Relaxed crystal structures

La2Mn3Cu9As7 (P-6), relaxed in r2SCAN:
{"group": "P-6", "cell": {"a": 9.901, "c": 4.03}, "sites": [["La", "1a", 0, 0, 0], ["La", "1d", "1/3", "2/3", 0.5], ["Mn", "3j", 0.4479, 0.2138, 0], ["Cu", "3j", 0.0819, 0.6974, 0], ["Cu", "3k", 0.0276, 0.2783, 0.5], ["Cu", "3k", 0.508, 0.4574, 0.5], ["As", "1f", "2/3", "1/3", 0.5], ["As", "3j", 0.0806, 0.4441, 0], ["As", "3k", 0.2483, 0.2201, 0.5]]}

Sc2Mn3Cu9Sb7 (P-6), relaxed in r2SCAN:
{"group": "P-6", "cell": {"a": 10.39, "c": 4.059}, "sites": [["Sc", "1a", 0, 0, 0], ["Sc", "1d", "1/3", "2/3", 0.5], ["Mn", "3j", 0.4426, 0.2036, 0], ["Cu", "3j", 0.0892, 0.7283, 0], ["Cu", "3k", 0.0689, 0.3073, 0.5], ["Cu", "3k", 0.485, 0.4387, 0.5], ["Sb", "1f", "2/3", "1/3", 0.5], ["Sb", "3j", 0.0929, 0.4752, 0], ["Sb", "3k", 0.2358, 0.1829, 0.5]]}

Sc2Mn3Cu9As7 (P-6), relaxed in r2SCAN:
{"group": "P-6", "cell": {"a": 9.833, "c": 3.793}, "sites": [["Sc", "1a", 0, 0, 0], ["Sc", "1d", "1/3", "2/3", 0.5], ["Mn", "3j", 0.4413, 0.196, 0], ["Cu", "3j", 0.0914, 0.7283, 0], ["Cu", "3k", 0.0572, 0.3006, 0.5], ["Cu", "3k", 0.489, 0.4398, 0.5], ["As", "1f", "2/3", "1/3", 0.5], ["As", "3j", 0.0965, 0.4775, 0], ["As", "3k", 0.235, 0.1863, 0.5]]}

La2Mn3Cu9Sb7 (P-6), relaxed in r2SCAN:
{"group": "P-6", "cell": {"a": 10.411, "c": 4.286}, "sites": [["La", "1a", 0, 0, 0], ["La", "1d", "1/3", "2/3", 0.5], ["Mn", "3j", 0.4435, 0.2238, 0], ["Cu", "3j", 0.0763, 0.6741, 0], ["Cu", "3k", 0.002, 0.2632, 0.5], ["Cu", "3k", 0.5114, 0.4709, 0.5], ["Sb", "1f", "2/3", "1/3", 0.5], ["Sb", "3j", 0.0822, 0.4287, 0], ["Sb", "3k", 0.2448, 0.2349, 0.5]]}

La2Mn3Cu9As7 (P-6), relaxed in r2SCAN:
{"group": "P-6", "cell": {"a": 10.126, "c": 4.124}, "sites": [["La", "1a", 0, 0, 0], ["La", "1d", "1/3", "2/3", 0.5], ["Cu", "3j", 0.542, 0.1769, 0], ["Cu", "3j", 0.0673, 0.6963, 0], ["Mn", "3k", 0.005, 0.2819, 0.5], ["Cu", "3k", 0.4848, 0.4355, 0.5], ["As", "1f", "2/3", "1/3", 0.5], ["As", "3j", 0.0894, 0.4586, 0], ["As", "3k", 0.2281, 0.2214, 0.5]]}
